Relaxed surfaces of ZnGeAs2 (P-42c)

Miller indices refer to the conventional cell with roughly a = 5.6 Å, c = 11.2 Å. A slab's termination, or an adsorbate's site, needn't be the most stable one. Unless it was free, the lattice is the bulk crystal's, which may come from another functional.

A (110) slab (24 As, 12 Ge and 12 Zn atoms), relaxed in r2SCAN+rVV10 with the first 16 atoms held:
48
Lattice="7.9811 0 0 0 11.1802 0 0 0 23.9453" pbc="T T F"
Zn 0 0 10.962
Ge 3.991 0 10.962
As 1.968 4.196 10.964
As 6.013 4.196 10.961
Zn 0 5.59 10.962
Ge 3.991 5.59 10.962
As 1.968 9.787 10.961
As 6.013 9.787 10.964
As 0.002 1.394 12.93
As 7.98 6.984 12.93
As 3.989 1.394 12.985
Ge 1.995 2.795 12.957
Zn 5.986 2.795 12.957
As 3.992 6.984 12.985
Zn 1.995 8.385 12.957
Ge 5.986 8.385 12.957
As 1.95 4.039 6.607
As 6.031 9.629 6.607
As 6.049 4.038 6.868
As 1.932 9.628 6.868
Zn 3.926 5.164 7.367
Zn 4.055 10.754 7.367
Ge 0.122 5.204 7.465
Ge 7.859 10.794 7.465
Zn 2.002 2.91 8.849
Zn 5.979 8.5 8.849
As 3.945 1.396 8.922
As 4.036 6.986 8.922
As 0.011 1.447 9.011
Ge 5.948 2.782 8.957
As 7.97 7.037 9.011
Ge 2.033 8.372 8.957
As 2.005 4.206 14.943
Ge 7.956 5.56 14.943
As 5.976 9.796 14.943
Ge 0.025 11.15 14.943
As 5.895 4.234 14.968
As 2.086 9.824 14.968
Zn 4.051 0.118 15.088
Zn 3.93 5.708 15.088
Zn 1.951 2.39 16.527
Ge 5.932 2.398 16.509
Ge 2.049 7.988 16.509
Zn 6.03 7.98 16.527
As 7.906 1.129 17.093
As 0.075 6.719 17.093
As 4.004 1.329 17.256
As 3.977 6.919 17.256

A (101) slab (48 As, 24 Ge and 24 Zn atoms), relaxed in r2SCAN+rVV10:
96
Lattice="11.2869 0 0 0 12.5238 0 0 0 29.054" pbc="T T F"
As 1.075 5.39 7.384
As 9.536 11.816 7.361
As 4.696 12.411 7.695
Ge 3.067 3.743 7.799
Zn 11.239 0.786 7.86
As 7.807 6.532 7.873
Zn 2.708 6.921 7.866
As 6.552 1.366 8.491
Zn 10.802 10.133 8.47
Zn 5.405 10.329 8.542
Ge 8.082 4.193 8.635
As 9.651 7.896 8.922
As 4.35 8.199 8.919
As 1.623 1.975 8.971
Ge 8.302 12.402 9.404
Ge 3.003 0.013 9.489
Ge 0.031 6.153 9.472
Ge 5.876 6.363 9.59
As 1.447 10.575 9.921
As 4.354 4.429 9.955
As 9.954 4.288 10.13
As 7.099 10.458 10.199
Zn 5.643 2.425 10.501
Zn 0.026 2.375 10.787
Ge 2.814 8.738 10.794
Ge 8.462 8.614 10.963
As 9.803 0.554 11.257
As 1.426 6.821 11.372
As 4.265 0.641 11.457
As 7.043 6.787 11.646
Zn 2.937 4.939 11.91
Zn 0.012 11.225 11.851
Zn 8.488 4.855 12.036
Zn 5.67 11.258 12.023
As 6.998 2.993 12.493
As 1.421 3.1 12.639
As 9.975 9.327 12.714
As 4.264 9.358 12.662
Ge 8.478 1.183 13.219
Ge 2.814 1.195 13.307
Zn 0.039 7.41 13.268
Zn 5.554 7.468 13.412
As 1.37 11.797 13.826
As 4.231 5.537 13.912
As 9.916 5.548 13.865
As 7.074 11.823 13.927
Ge 5.68 3.646 14.471
Ge 2.816 9.946 14.508
Ge 8.459 9.92 14.546
Ge 0.037 3.696 14.583
As 9.874 1.805 15.142
As 1.43 8.043 15.127
As 4.272 1.794 15.189
As 7.013 8.069 15.228
Zn 11.198 12.398 15.642
Ge 8.457 6.147 15.747
Ge 2.834 6.159 15.835
Zn 5.683 12.456 15.786
As 4.331 10.539 16.34
As 7.064 4.242 16.415
As 9.907 10.508 16.392
As 1.355 4.349 16.561
Zn 2.845 2.487 17.018
Zn 0.026 8.608 17.031
Zn 8.58 2.403 17.144
Zn 5.656 8.641 17.203
As 1.399 0.555 17.408
As 9.908 6.701 17.597
As 7.069 0.521 17.682
As 4.16 6.788 17.797
Ge 2.818 11.252 18.091
Zn 5.67 4.967 18.267
Ge 8.458 11.128 18.26
Zn 0 4.917 18.553
As 4.31 3.054 18.924
As 1.455 9.407 18.855
As 9.997 2.913 19.099
As 7.091 9.29 19.133
Ge 0.233 0.979 19.464
Ge 5.675 1.189 19.582
Ge 8.646 7.329 19.565
Ge 2.658 7.464 19.65
As 7.266 5.367 20.083
As 9.993 11.667 20.135
As 4.008 11.969 20.132
Ge 2.439 3.149 20.419
Zn 11.049 9.537 20.512
As 0.908 5.976 20.563
Zn 5.159 9.733 20.584
Zn 8.352 0.421 21.188
As 2.163 0.81 21.181
Zn 5.596 6.556 21.194
Ge 8.71 3.599 21.255
As 10.339 7.454 21.359
As 6.719 1.952 21.67
As 3.892 8.049 21.693

A (102) slab (24 As, 12 Ge and 12 Zn atoms), relaxed in r2SCAN+rVV10 with the first 16 atoms held:
48
Lattice="5.6435 0 0 0 15.8869 0 0 0 23.8977" pbc="T T F"
As 4.253 5.898 10.943
As 4.251 13.843 10.942
As 4.253 1.895 10.963
Ge 0 3.896 10.953
Zn 0 7.868 10.953
As 4.251 9.837 10.965
Zn 0 11.84 10.953
Zn 0 15.811 10.953
Zn 2.822 1.892 12.939
Ge 2.822 5.863 12.939
As 1.393 7.861 12.922
Ge 2.822 9.835 12.939
Ge 2.822 13.807 12.939
As 1.39 15.803 12.923
As 1.39 3.867 12.955
As 1.393 11.809 12.956
As 4.166 5.932 6.728
As 3.913 1.953 6.763
As 4.059 13.845 6.82
As 4.037 9.809 6.876
Zn 5.216 0.011 7.385
Zn 5.22 3.857 7.387
Zn 5.247 11.855 7.387
Ge 5.26 7.833 7.491
Ge 2.855 1.906 8.898
As 1.41 3.909 8.944
Zn 2.904 5.859 8.859
Ge 2.876 13.856 8.883
As 1.457 7.849 9.011
Ge 2.796 9.908 8.972
As 1.398 11.894 8.955
As 1.403 15.813 8.982
As 4.326 1.912 14.876
As 4.27 5.852 14.931
As 4.27 9.873 14.919
Ge 5.642 15.73 14.943
Zn 0.079 3.896 15.005
Zn 0.028 7.868 14.972
Zn 0.139 11.828 15.049
As 4.243 13.739 14.976
Ge 2.522 1.86 16.417
Ge 2.451 5.879 16.454
Ge 2.419 9.86 16.467
Zn 2.384 13.745 16.525
As 1.199 15.843 17.095
As 1.379 3.851 17.172
As 1.29 7.839 17.197
As 1.257 11.717 17.289

A (211) slab (40 As, 20 Ge and 20 Zn atoms), relaxed in r2SCAN+rVV10 with the first 29 atoms held:
80
Lattice="12.5238 0 0 5.0861 11.5488 0 0 0 25.9658" pbc="T T F"
As 10.653 4.3 10.978
As 6.917 10.025 10.962
Ge 7.486 0.84 11.278
Ge 3.767 6.614 11.278
As 6.861 3.172 11.61
As 15.684 8.958 11.559
Zn 12.524 5.515 11.894
Ge 8.805 11.29 11.894
As 3.119 2.102 12.212
As 11.906 7.827 12.195
Zn 8.757 4.417 12.509
Zn 5.038 10.191 12.509
As 11.852 0.977 12.842
As 8.151 6.763 12.791
Zn 4.99 3.318 13.125
Ge 13.795 9.092 13.125
As 4.374 5.63 13.423
As 13.196 11.453 13.44
Ge 1.224 2.219 13.74
Ge 10.029 7.993 13.74
As 13.14 4.562 14.021
As 9.404 10.326 14.072
Zn 9.981 1.12 14.356
Ge 6.262 6.894 14.356
As 9.363 3.431 14.657
As 5.662 9.255 14.674
Zn 6.214 0.021 14.971
Zn 15.019 5.795 14.971
As 5.608 2.367 15.253
As 11.777 5.44 7.144
Ge 9.618 8.833 7.057
As 8.225 10.832 7.127
As 4.412 9.982 7.547
As 7.995 4.304 7.645
Zn 12.503 3.319 7.75
As 4.366 3.101 8.107
Zn 5.019 7.876 8.211
As 13.148 8.87 8.199
Zn 4.589 0.772 8.429
Zn 8.729 2.238 8.378
Ge 13.316 6.62 8.627
Ge 6.372 10.833 8.709
Ge 9.942 5.297 8.825
As 13.232 1.667 9.183
As 9.36 7.621 9.18
Zn 15.186 9.693 9.274
Ge 6.198 3.99 9.368
As 9.453 0.539 9.798
As 5.706 6.363 9.845
Zn 2.715 2.963 9.913
Zn 11.375 8.787 10.01
As 14.429 5.318 10.347
As 10.714 11.153 10.285
Ge 11.299 1.948 10.688
Zn 7.525 7.736 10.696
As 14.436 8.149 15.22
Ge 11.229 4.685 15.595
Zn 7.576 10.342 15.716
As 1.841 1.165 15.923
As 10.71 7.051 15.906
Ge 7.445 3.544 16.298
Ge 16.237 9.39 16.257
As 10.531 0.23 16.557
As 6.895 5.984 16.562
Ge 3.793 2.399 16.796
Zn 12.651 8.149 16.82
As 12.12 10.481 17.047
Zn 12.322 1.792 17.074
As 3.251 4.724 17.089
Zn 8.672 7.609 17.063
Zn 4.808 6.45 17.641
As 11.682 4 17.919
Ge 10.05 10.939 18.005
Ge 13.718 5.319 18.062
As 8.058 9.69 18.078
Ge 8.708 0.18 18.401
As 7.411 2.456 18.536
As 3.695 8.348 18.53
As 5.04 1.685 18.848
As 13.883 7.523 18.89

A (116) slab (56 As, 28 Ge and 28 Zn atoms), relaxed in r2SCAN+rVV10 with the first 48 atoms held:
112
Lattice="7.9811 0 0 0 26.4249 0 0 0 24.5004" pbc="T T F"
Zn 0 2.365 10.347
Ge 3.991 2.365 10.347
Zn 1.995 8.971 10.347
Ge 5.986 8.971 10.347
Ge 0 15.578 10.347
Zn 3.991 15.578 10.347
Zn 1.995 22.184 10.347
Ge 5.986 22.184 10.347
As 0.002 4.738 10.777
As 3.989 4.788 10.754
As 1.968 11.374 10.772
As 6.013 11.371 10.773
As 0.002 18 10.754
As 3.989 17.95 10.777
As 2.023 24.586 10.772
As 5.958 24.583 10.773
Ge 1.995 5.356 12.035
Zn 5.986 5.356 12.035
Zn 0 11.962 12.035
Ge 3.991 11.962 12.035
Ge 1.995 18.568 12.035
Zn 5.986 18.568 12.035
Ge 0 25.174 12.035
Zn 3.991 25.174 12.035
As 7.98 1.172 12.442
As 3.992 14.384 12.442
As 3.992 1.122 12.465
As 2.023 7.755 12.461
As 5.958 7.758 12.46
As 7.98 14.334 12.465
As 1.968 20.967 12.461
As 6.013 20.97 12.46
Zn 1.995 1.74 13.723
Ge 5.986 1.74 13.723
Ge 0 8.346 13.723
Zn 3.991 8.346 13.723
Zn 1.995 14.952 13.723
Ge 5.986 14.952 13.723
Zn 0 21.558 13.723
Ge 3.991 21.558 13.723
As 1.968 4.142 14.148
As 6.013 4.139 14.15
As 0.002 10.768 14.13
As 2.023 17.354 14.148
As 5.958 17.352 14.15
As 3.989 23.981 14.13
As 3.989 10.719 14.154
As 0.002 23.931 14.154
As 1.902 5.707 7.071
As 0.076 12.212 7.077
As 2.089 18.919 7.071
As 3.914 25.425 7.077
As 6.045 5.545 7.231
As 3.955 12.203 7.238
As 5.927 18.757 7.231
As 0.036 25.415 7.238
Ge 5.086 3.421 7.393
Zn 7.405 10.001 7.446
Ge 4.856 10.052 7.447
Ge 6.885 16.633 7.393
Zn 4.566 23.213 7.446
Ge 7.115 23.264 7.447
Zn 2.537 3.48 7.517
Zn 1.454 16.693 7.517
Zn 3.88 5.949 8.515
Zn 6.138 12.606 8.544
Zn 0.11 19.161 8.515
Zn 5.833 25.819 8.544
Ge 0.054 5.898 8.592
Ge 1.929 12.492 8.57
Ge 3.936 19.11 8.592
Ge 2.062 25.705 8.57
As 1.981 1.712 9.094
As 5.997 1.84 9.063
As 0.007 8.341 9.076
As 3.991 8.37 9.085
As 2.01 14.925 9.094
As 5.975 15.053 9.063
As -0.001 21.583 9.085
As 3.984 21.554 9.076
Ge 3.945 4.557 15.439
Ge 0.046 17.77 15.439
Zn 0.007 4.687 15.498
Ge 2.058 11.173 15.463
Zn 5.942 11.278 15.468
Zn 3.984 17.9 15.498
Ge 1.932 24.385 15.463
Zn 6.03 24.491 15.468
As 2.238 0.36 15.805
As 3.822 6.968 15.799
As 1.752 13.573 15.805
As 0.169 20.181 15.799
As 6.088 0.57 15.935
As 7.87 7.182 15.934
As 5.884 13.783 15.935
As 4.102 20.395 15.934
Ge 0.305 1.453 16.613
Ge 3.685 14.665 16.613
Ge 5.713 8.076 16.655
Ge 6.259 21.288 16.655
Zn 4.077 1.588 16.812
Zn 1.944 8.171 16.774
Zn 7.895 14.801 16.812
Zn 2.047 21.383 16.774
As 0.805 3.53 17.604
As 5.186 10.16 17.616
As 3.185 16.742 17.604
As 6.785 23.372 17.616
As 3.292 3.666 17.671
As 2.69 10.25 17.681
As 0.698 16.879 17.671
As 1.301 23.462 17.681

A (103) slab (64 As, 32 Ge and 32 Zn atoms), relaxed in r2SCAN+rVV10:
128
Lattice="11.2869 0 0 0 20.2888 0 0 0 26.3794" pbc="T T F"
As 1.333 14.325 7.142
As 9.838 4.184 7.327
As 4.969 3.444 7.587
As 7.653 13.968 7.66
Ge 10.632 1.949 7.831
Ge 1.9 12.063 7.828
As 4.076 7.859 7.854
As 9.942 8.276 7.899
As 1.2 18.109 7.933
As 6.928 18.11 7.944
Zn 5.367 5.817 8.113
Zn 11.058 6.13 8.11
Ge 2.5 16.089 8.259
Ge 8.276 16.123 8.439
Zn 0.274 9.968 8.513
As 9.33 12.362 8.575
As 1.589 1.847 8.72
Zn 8.066 20.184 8.731
As 6.824 2.169 8.795
Zn 5.284 9.68 8.789
As 4.146 11.907 8.858
Zn 2.507 19.9 8.883
Zn 5.675 13.808 9.197
Zn 11.218 13.79 9.21
Ge 3.165 3.675 9.316
Ge 8.467 3.923 9.299
As 1.606 5.618 9.582
As 7.177 5.936 9.688
As 4.347 15.791 9.741
Ge 8.695 7.847 9.946
As 10.119 15.865 9.9
Ge 2.976 7.594 9.975
Ge 5.681 17.853 10.061
Ge 0.028 17.958 10.112
As 7.117 9.684 10.394
As 9.849 19.905 10.45
As 1.547 9.562 10.53
As 4.327 19.829 10.455
Zn 0.127 1.498 10.73
Ge 8.418 11.733 10.779
Zn 5.779 1.479 10.861
Ge 2.943 11.527 10.958
As 9.931 3.382 11.196
As 1.414 13.461 11.163
As 6.93 13.587 11.291
As 4.409 3.388 11.385
Zn 0.13 5.3 11.526
Zn 5.803 5.403 11.663
Zn 2.794 15.443 11.673
Zn 8.433 15.471 11.67
As 9.995 7.277 11.947
As 4.328 7.319 12
As 7.06 17.434 12.036
As 1.472 17.495 12.044
Zn 0.016 9.234 12.398
Zn 5.766 9.223 12.362
Ge 2.944 19.419 12.462
Ge 8.526 19.379 12.463
As 1.479 1.09 12.726
As 9.85 11.172 12.717
As 7.091 1.034 12.82
As 4.351 11.14 12.893
Ge 11.269 13.105 13.101
Ge 2.91 3.019 13.227
Ge 8.553 2.964 13.153
Ge 5.625 13.167 13.278
As 9.994 15.133 13.487
As 1.448 4.95 13.559
As 7.122 4.894 13.654
As 4.207 15.101 13.662
Ge 2.882 6.894 13.917
Ge 8.588 6.853 13.917
Zn 0.123 17.05 14.018
Zn 5.66 17.039 13.981
As 1.417 8.838 14.343
As 7.115 8.777 14.336
As 4.352 18.995 14.432
As 9.972 18.954 14.379
Zn 0.16 0.581 14.716
Zn 2.79 10.802 14.71
Zn 8.438 10.829 14.706
Zn 5.774 0.684 14.853
As 10.052 2.595 14.995
As 1.286 12.686 15.089
As 4.288 2.602 15.183
As 7.057 12.812 15.216
Ge 8.586 14.745 15.422
Zn 0.136 4.505 15.518
Zn 5.77 4.485 15.649
Ge 2.774 14.539 15.601
As 7.19 16.71 15.849
As 4.206 6.368 15.93
As 9.97 6.443 15.924
As 1.474 16.588 15.986
Ge 5.672 8.315 16.267
Ge 0.038 8.42 16.318
Ge 3.051 18.426 16.433
Ge 8.62 18.678 16.405
As 4.476 10.408 16.48
As 9.991 10.481 16.638
As 1.534 0.047 16.691
As 7.25 0.366 16.797
Ge 2.824 2.061 17.081
Ge 8.808 2.309 17.064
Zn 0.031 12.464 17.182
Zn 5.575 12.482 17.17
Zn 8.15 6.372 17.496
As 9.789 14.365 17.522
As 1.181 3.815 17.585
Zn 2.423 6.088 17.648
Zn 10.927 16.593 17.59
As 7.232 4.136 17.66
As 3.687 13.911 17.805
Ge 2.633 10.149 17.94
Zn 5.918 16.304 17.867
Ge 8.144 10.183 18.121
Zn 11.01 0.166 18.266
Zn 5.414 20.142 18.269
As 1.284 8.162 18.435
As 6.843 8.163 18.446
Ge 4.989 4.035 18.549
As 4.298 17.996 18.48
As 9.72 18.413 18.525
Ge 7.543 14.21 18.551
As 2.009 12.305 18.72
As 10.612 2.54 18.793
As 4.194 1.8 19.052
As 6.977 11.947 19.237

A (110) slab (48 As, 24 Ge and 24 Zn atoms), relaxed in r2SCAN+rVV10:
96
Lattice="7.9811 0 0 0 22.3604 0 0 0 25.9665" pbc="T T F"
As 3.841 1.455 6.591
As 4.035 6.861 6.633
As 7.91 6.657 6.846
As 7.894 1.125 6.936
Ge 1.896 2.406 7.426
Zn 1.984 7.928 7.365
Ge 5.939 7.957 7.421
Zn 5.901 2.419 7.49
Zn 3.314 22.203 8.313
Ge 0.007 11.51 8.538
As 1.81 15.453 8.582
Zn 4.071 5.689 8.795
As 1.894 9.846 8.828
As 6.103 9.844 8.869
As 5.939 15.411 8.884
As 1.461 20.764 8.879
As 2.097 4.233 8.955
Ge 0.026 5.554 9.01
As 5.985 4.193 9.116
Ge 7.755 0.171 9.197
Zn 4.004 10.856 9.223
Zn 3.805 16.483 9.409
Ge 7.973 16.588 9.502
As 5.377 21.769 9.62
Zn 1.844 14.145 10.737
Ge 1.981 8.422 10.817
As 7.922 12.628 10.837
As 3.885 12.697 10.789
Zn 2.197 2.8 10.936
As 3.976 7 10.861
Zn 5.972 8.411 10.902
Ge 5.939 14.025 10.893
As 4.321 1.229 11.017
As 0.005 7.005 10.987
As 3.871 18.288 10.99
As 7.785 18.387 11.105
Ge 1.889 19.717 11.057
Zn 5.746 19.813 11.127
As 0.162 1.503 11.179
Ge 6.163 2.896 11.17
As 1.892 9.836 12.775
Ge 3.879 11.225 12.77
Zn 7.919 11.285 12.805
As 1.879 15.487 12.831
Ge 4.082 5.696 12.95
As 5.954 9.885 12.858
As 2.158 4.164 12.981
Zn 0.188 5.612 12.957
As 5.823 15.344 12.986
Zn 7.793 16.793 13.01
Ge 3.899 16.876 13.017
As 6.102 4.306 13.135
As 2.027 21.066 13.108
Ge 4.102 0.045 13.196
Zn 0.062 0.105 13.162
As 6.089 21.016 13.191
Zn 2.235 8.633 14.839
As 7.819 12.683 14.787
Ge 1.818 14.076 14.797
As 0.196 7.207 14.862
Ge 6.092 8.537 14.91
As 3.66 12.409 14.95
As 4.11 7.108 14.977
Zn 5.784 13.981 15.03
As 7.976 18.185 14.979
As 0.059 1.448 15.13
Ge 2.042 2.845 15.073
As 4.005 18.18 15.106
Zn 2.009 19.591 15.064
Ge 6 19.602 15.15
As 4.096 1.517 15.177
Zn 6.137 2.965 15.229
As 2.604 10.589 16.347
Ge 0.008 5.408 16.464
Zn 4.176 5.303 16.558
Zn 3.977 22.036 16.743
Ge 0.227 11.351 16.769
As 1.996 15.373 16.85
As 5.884 15.413 17.011
Ge 7.955 16.735 16.956
As 2.042 4.23 17.083
As 6.52 9.584 17.087
As 1.878 21.025 17.098
As 6.087 21.026 17.139
Zn 3.91 16.869 17.171
Ge 7.974 0.33 17.429
As 6.171 4.273 17.384
Zn 4.667 11.023 17.654
Zn 2.08 13.599 18.476
Ge 6.085 13.586 18.54
Ge 2.042 19.138 18.546
Zn 5.997 19.108 18.601
As 0.087 12.305 19.03
As 0.071 17.838 19.12
As 3.946 18.042 19.334
As 4.14 12.635 19.375
